Relaxed structures: Zn2CuGaSe4

In Zn2CuGaSe4, every Cu atom was replaced by Li, Ag or Au. Each began in the structure of Zn2CuGaSe4, and the atoms and the lattice relaxed within its symmetry.

Zn2CuGaSe4 (Amm2), relaxed in vdW-DF-C09 (SIESTA):
{"group": "Amm2", "cell": {"a": 4.015, "b": 8.023, "c": 11.35}, "sites": [["Cu", "2a", 0, 0, 0.0071], ["Ga", "2a", 0, 0, 0.4905], ["Se", "2b", 0.5, 0, 0.1173], ["Se", "2b", 0.5, 0, 0.6275], ["Se", "4d", 0, 0.2402, 0.8781], ["Zn", "4e", 0.5, 0.2285, 0.2507]]}

Zn2LiGaSe4 (Amm2), relaxed in PBEsol (GPAW):
{"group": "Amm2", "cell": {"a": 3.984, "b": 8.046, "c": 11.313}, "sites": [["Ga", "2a", 0, 0, 0.4926], ["Li", "2a", 0, 0, 0.006], ["Se", "2b", 0.5, 0, 0.1191], ["Se", "2b", 0.5, 0, 0.6292], ["Se", "4d", 0, 0.2488, 0.8761], ["Zn", "4e", 0.5, 0.2237, 0.2504]]}

Zn2AgGaSe4 (Amm2), relaxed in PBEsol (GPAW):
{"group": "Amm2", "cell": {"a": 4.046, "b": 8.137, "c": 11.554}, "sites": [["Ag", "2a", 0, 0, 0.0017], ["Ga", "2a", 0, 0, 0.4928], ["Se", "2b", 0.5, 0, 0.1306], ["Se", "2b", 0.5, 0, 0.6266], ["Se", "4d", 0, 0.2463, 0.3724], ["Zn", "4e", 0.5, 0.2314, 0.2517]]}

Zn2AuGaSe4 (Amm2), relaxed in PBEsol (GPAW):
{"group": "Amm2", "cell": {"a": 4.078, "b": 8.112, "c": 11.498}, "sites": [["Au", "2a", 0, 0, 0.0049], ["Ga", "2a", 0, 0, 0.4922], ["Se", "2b", 0.5, 0, 0.1317], ["Se", "2b", 0.5, 0, 0.6249], ["Se", "4d", 0, 0.2485, 0.3715], ["Zn", "4e", 0.5, 0.2361, 0.2517]]}

Zn2AuGaSe4 (Amm2), relaxed in MS1 (VASP):
{"group": "Amm2", "cell": {"a": 4.106, "b": 8.169, "c": 11.54}, "sites": [["Au", "2a", 0, 0, 0.0044], ["Ga", "2a", 0, 0, 0.4926], ["Se", "2b", 0.5, 0, 0.1278], ["Se", "2b", 0.5, 0, 0.6241], ["Se", "4d", 0, 0.2478, 0.3734], ["Zn", "4e", 0.5, 0.2305, 0.2522]]}

Zn2AuGaSe4 (Amm2), relaxed in vdW-DF-C09 (SIESTA):
{"group": "Amm2", "cell": {"a": 4.114, "b": 8.206, "c": 11.645}, "sites": [["Au", "2a", 0, 0, 0.0041], ["Ga", "2a", 0, 0, 0.4924], ["Se", "2b", 0.5, 0, 0.1319], ["Se", "2b", 0.5, 0, 0.6254], ["Se", "4d", 0, 0.2473, 0.3717], ["Zn", "4e", 0.5, 0.236, 0.2514]]}
